Relaxed structures from a DFT study of P on Si's site next to interstitial O in Si3N4 (P63/m)

They can include metastable forms, forms that only their symmetry keeps from distorting, and reference structures, such as a clean host or a free molecule. Many lattices were held, and may come from another functional. Learned potentials proposed many of the starting structures, and made any amorphous part.

A supercell with the defect (48 N, 1 O, 1 P and 35 Si atoms, charge -1), relaxed in r2SCAN:
85
Lattice="3.8027 -6.5865 -5.8122 3.8027 6.5865 -5.8122 7.6055 0 5.8122" pbc="T T T"
O 7.679 0.019 -10.899
N 9.852 -0.162 -9.512
N 6.212 -2.009 -9.446
N 6.575 2.195 -9.437
Si 10.014 -1.168 -8.071
Si 5.397 -1.523 -7.997
Si 7.379 2.691 -7.973
N 9.991 -0.22 -6.602
Si 7.83 -2.664 -6.547
N 6.245 -1.959 -6.545
Si 5.202 1.137 -6.538
Si 9.808 1.511 -6.54
N 6.589 2.153 -6.538
N 5.274 -4.416 -5.086
Si 3.594 -3.926 -5.079
N 3.797 -2.197 -5.075
N 8.635 -2.168 -5.094
N 11.418 -2.197 -5.092
Si 5.394 -1.541 -5.081
Si 13.012 -1.501 -5.093
Si 10.046 -1.146 -5.115
N 5.206 0.185 -5.086
N 12.697 0.208 -5.089
N 8.969 1.875 -5.089
Si 7.416 2.732 -5.087
N 4.838 4.322 -5.088
N 7.673 4.341 -5.086
P 5.21 5.944 -5.086
Si 6.023 -4.976 -3.626
N 7.632 -4.384 -3.624
N 10.4 -4.405 -3.631
Si 7.831 -2.661 -3.63
N 6.245 -1.956 -3.621
N 2.363 -0.223 -3.581
N 10.009 -0.223 -3.633
Si 5.198 1.137 -3.635
Si 12.781 1.158 -3.639
Si 9.812 1.502 -3.644
N 3.793 2.156 -3.646
N 6.586 2.152 -3.637
N 11.4 2.2 -3.619
Si 3.982 3.854 -3.627
N 5.185 -4.561 -2.174
Si 11.189 -3.901 -2.174
N 3.796 -2.177 -2.169
N 8.64 -2.182 -2.178
N 11.413 -2.192 -2.166
Si 5.399 -1.52 -2.159
Si 10.033 -1.159 -2.175
N 5.191 0.204 -2.172
N 12.818 0.198 -2.19
N 8.977 1.957 -2.184
Si 7.392 2.676 -2.204
N 4.814 4.392 -2.209
N 7.597 4.397 -2.199
Si 9.193 5.063 -2.195
Si 2.403 -1.169 -2.104
Si 8.972 -5.428 -0.723
N 7.597 -4.383 -0.732
N 10.376 -4.395 -0.726
Si 7.814 -2.666 -0.721
N 6.266 -1.927 -0.728
N 2.246 -0.165 -0.661
N 9.988 -0.222 -0.71
Si 5.206 1.147 -0.718
Si 9.801 1.497 -0.728
Si 2.223 1.603 -0.727
N 3.828 2.201 -0.747
N 6.596 2.184 -0.735
N 11.401 2.155 -0.719
Si 11.585 3.854 -0.742
N 10.009 4.577 -0.738
N 8.631 -2.188 0.738
Si 5.34 -1.544 0.728
N 5.241 0.216 0.727
N 8.973 1.946 0.728
Si 7.4 2.678 0.721
Si 10.023 -1.165 0.757
Si 7.81 -2.67 2.188
N 6.261 -1.933 2.189
Si 5.203 1.146 2.172
Si 9.799 1.499 2.186
N 5.198 0.207 3.633
N 8.987 2.01 3.629
N 8.624 -2.205 3.66

A supercell with the defect (48 N, 1 O, 1 P and 35 Si atoms, charge -1), relaxed in HSE06:
85
Lattice="3.8027 -6.5865 -5.8122 3.8027 6.5865 -5.8122 7.6055 0 5.8122" pbc="T T T"
O 7.683 0.026 -10.902
N 9.848 -0.16 -9.512
N 6.212 -2.008 -9.447
N 6.574 2.194 -9.437
Si 10.014 -1.166 -8.072
Si 5.397 -1.525 -7.997
Si 7.377 2.692 -7.974
N 9.993 -0.219 -6.602
Si 7.83 -2.666 -6.545
N 6.244 -1.963 -6.546
Si 5.201 1.136 -6.536
Si 9.809 1.512 -6.54
N 6.588 2.153 -6.538
N 5.274 -4.415 -5.087
Si 3.593 -3.93 -5.081
N 3.796 -2.2 -5.075
N 8.636 -2.168 -5.093
N 11.419 -2.196 -5.094
Si 5.393 -1.545 -5.081
Si 13.014 -1.501 -5.094
Si 10.048 -1.145 -5.115
N 5.206 0.182 -5.085
N 12.697 0.208 -5.088
N 8.971 1.875 -5.089
Si 7.417 2.73 -5.088
N 4.834 4.329 -5.087
N 7.677 4.338 -5.086
P 5.21 5.95 -5.086
Si 6.022 -4.975 -3.625
N 7.632 -4.385 -3.623
N 10.399 -4.404 -3.633
Si 7.832 -2.662 -3.63
N 6.244 -1.96 -3.622
N 2.363 -0.222 -3.582
N 10.009 -0.222 -3.633
Si 5.198 1.136 -3.634
Si 12.781 1.157 -3.638
Si 9.813 1.503 -3.643
N 3.793 2.156 -3.645
N 6.586 2.151 -3.638
N 11.401 2.199 -3.617
Si 3.982 3.855 -3.626
N 5.184 -4.561 -2.173
Si 11.188 -3.9 -2.175
N 3.795 -2.176 -2.169
N 8.64 -2.181 -2.177
N 11.412 -2.192 -2.166
Si 5.399 -1.523 -2.159
Si 10.033 -1.158 -2.175
N 5.193 0.202 -2.171
N 12.817 0.197 -2.187
N 8.977 1.958 -2.183
Si 7.391 2.678 -2.206
N 4.814 4.393 -2.207
N 7.595 4.398 -2.201
Si 9.192 5.062 -2.197
Si 2.403 -1.167 -2.104
Si 8.971 -5.429 -0.724
N 7.597 -4.383 -0.733
N 10.374 -4.395 -0.729
Si 7.816 -2.667 -0.721
N 6.266 -1.931 -0.729
N 2.245 -0.164 -0.66
N 9.988 -0.221 -0.711
Si 5.207 1.146 -0.718
Si 9.802 1.498 -0.727
Si 2.223 1.604 -0.728
N 3.83 2.2 -0.747
N 6.596 2.185 -0.737
N 11.401 2.156 -0.716
Si 11.586 3.856 -0.741
N 10.009 4.577 -0.74
N 8.631 -2.188 0.739
Si 5.343 -1.546 0.728
N 5.243 0.215 0.728
N 8.973 1.948 0.729
Si 7.399 2.679 0.72
Si 10.024 -1.165 0.757
Si 7.811 -2.671 2.189
N 6.261 -1.936 2.188
Si 5.203 1.146 2.171
Si 9.799 1.5 2.186
N 5.198 0.206 3.632
N 8.986 2.011 3.63
N 8.625 -2.204 3.661

A supercell with the defect (48 N, 1 O, 1 P and 35 Si atoms, charge -1), relaxed in PBEsol:
85
Lattice="3.8027 -6.5865 -5.8122 3.8027 6.5865 -5.8122 7.6055 0 5.8122" pbc="T T T"
O 7.667 0.024 -10.898
N 9.86 -0.149 -9.511
N 6.224 -2.02 -9.446
N 6.562 2.189 -9.436
Si 10.027 -1.152 -8.071
Si 5.406 -1.538 -7.997
Si 7.363 2.692 -7.974
N 9.994 -0.204 -6.602
Si 7.85 -2.667 -6.547
N 6.259 -1.971 -6.546
Si 5.194 1.122 -6.536
Si 9.801 1.529 -6.539
N 6.577 2.151 -6.535
N 5.271 -4.404 -5.087
Si 3.581 -3.937 -5.08
N 3.797 -2.206 -5.076
N 8.654 -2.166 -5.094
N 11.425 -2.194 -5.091
Si 5.401 -1.565 -5.081
Si 13.027 -1.511 -5.093
Si 10.061 -1.13 -5.115
N 5.201 0.165 -5.086
N 12.685 0.196 -5.089
N 8.956 1.899 -5.089
Si 7.395 2.746 -5.087
N 4.861 4.321 -5.089
N 7.638 4.369 -5.085
P 5.217 5.954 -5.086
Si 6.021 -4.963 -3.624
N 7.636 -4.385 -3.624
N 10.389 -4.405 -3.631
Si 7.851 -2.663 -3.631
N 6.257 -1.969 -3.62
N 2.369 -0.211 -3.581
N 10.011 -0.206 -3.633
Si 5.191 1.122 -3.636
Si 12.771 1.146 -3.638
Si 9.805 1.521 -3.644
N 3.796 2.154 -3.648
N 6.574 2.15 -3.639
N 11.4 2.201 -3.618
Si 4.002 3.852 -3.628
N 5.177 -4.547 -2.174
Si 11.175 -3.898 -2.174
N 3.797 -2.178 -2.173
N 8.654 -2.178 -2.176
N 11.414 -2.191 -2.165
Si 5.406 -1.538 -2.159
Si 10.043 -1.144 -2.174
N 5.189 0.188 -2.172
N 12.814 0.185 -2.189
N 8.968 1.968 -2.183
Si 7.377 2.679 -2.205
N 4.832 4.395 -2.21
N 7.597 4.398 -2.195
Si 9.199 5.048 -2.196
Si 2.414 -1.155 -2.103
Si 8.962 -5.44 -0.725
N 7.597 -4.382 -0.733
N 10.364 -4.401 -0.728
Si 7.828 -2.667 -0.719
N 6.268 -1.942 -0.722
N 2.254 -0.154 -0.661
N 9.994 -0.209 -0.708
Si 5.202 1.135 -0.719
Si 9.797 1.512 -0.727
Si 2.221 1.616 -0.73
N 3.833 2.199 -0.749
N 6.585 2.184 -0.736
N 11.403 2.154 -0.717
Si 11.604 3.853 -0.741
N 10.021 4.566 -0.739
N 8.645 -2.184 0.738
Si 5.334 -1.556 0.728
N 5.245 0.204 0.727
N 8.965 1.956 0.728
Si 7.387 2.683 0.721
Si 10.037 -1.154 0.758
Si 7.824 -2.67 2.187
N 6.263 -1.947 2.184
Si 5.198 1.134 2.171
Si 9.795 1.513 2.184
N 5.193 0.193 3.632
N 8.98 2.023 3.628
N 8.639 -2.201 3.658

A supercell with the defect (48 N, 1 O, 1 P and 35 Si atoms, charge -1), relaxed in RPBE:
85
Lattice="3.8027 -6.5865 -5.8122 3.8027 6.5865 -5.8122 7.6055 0 5.8122" pbc="T T T"
O 7.666 0.018 -10.898
N 9.869 -0.152 -9.511
N 6.222 -2.02 -9.447
N 6.563 2.19 -9.437
Si 10.025 -1.154 -8.07
Si 5.406 -1.536 -7.997
Si 7.366 2.691 -7.974
N 9.989 -0.207 -6.602
Si 7.848 -2.665 -6.547
N 6.259 -1.963 -6.546
Si 5.198 1.123 -6.537
Si 9.8 1.525 -6.539
N 6.582 2.148 -6.536
N 5.273 -4.401 -5.087
Si 3.583 -3.931 -5.08
N 3.797 -2.201 -5.076
N 8.649 -2.163 -5.094
N 11.421 -2.196 -5.091
Si 5.402 -1.559 -5.081
Si 13.022 -1.511 -5.093
Si 10.058 -1.132 -5.115
N 5.207 0.169 -5.086
N 12.68 0.197 -5.089
N 8.954 1.891 -5.089
Si 7.399 2.746 -5.088
N 4.866 4.31 -5.089
N 7.639 4.368 -5.085
P 5.22 5.95 -5.086
Si 6.022 -4.966 -3.625
N 7.638 -4.385 -3.623
N 10.393 -4.41 -3.63
Si 7.848 -2.661 -3.631
N 6.258 -1.961 -3.62
N 2.363 -0.213 -3.581
N 10.006 -0.209 -3.633
Si 5.195 1.123 -3.636
Si 12.771 1.149 -3.638
Si 9.804 1.517 -3.644
N 6.578 2.148 -3.639
N 3.795 2.152 -3.647
N 11.398 2.202 -3.617
Si 3.999 3.85 -3.628
N 5.176 -4.554 -2.175
Si 11.177 -3.9 -2.173
N 3.798 -2.178 -2.173
N 8.65 -2.176 -2.176
N 11.414 -2.191 -2.165
Si 5.406 -1.534 -2.159
Si 10.04 -1.145 -2.174
N 5.192 0.191 -2.172
N 12.819 0.187 -2.191
N 8.967 1.963 -2.183
Si 7.38 2.677 -2.205
N 4.828 4.398 -2.211
N 7.598 4.397 -2.195
Si 9.2 5.051 -2.195
Si 2.413 -1.157 -2.105
Si 8.962 -5.437 -0.724
N 7.594 -4.381 -0.733
N 10.364 -4.4 -0.727
Si 7.825 -2.665 -0.72
N 6.27 -1.935 -0.723
N 2.263 -0.156 -0.662
N 9.989 -0.21 -0.709
Si 5.204 1.135 -0.718
Si 9.796 1.509 -0.728
Si 2.223 1.614 -0.729
N 3.834 2.2 -0.749
N 6.589 2.181 -0.736
N 11.403 2.152 -0.718
Si 11.601 3.851 -0.741
N 10.019 4.565 -0.738
N 8.641 -2.182 0.738
Si 5.335 -1.555 0.728
N 5.247 0.205 0.727
N 8.964 1.951 0.729
Si 7.388 2.68 0.721
Si 10.032 -1.153 0.758
Si 7.822 -2.668 2.187
N 6.265 -1.94 2.185
Si 5.2 1.134 2.172
Si 9.794 1.51 2.185
N 5.198 0.195 3.634
N 8.979 2.017 3.63
N 8.635 -2.199 3.66
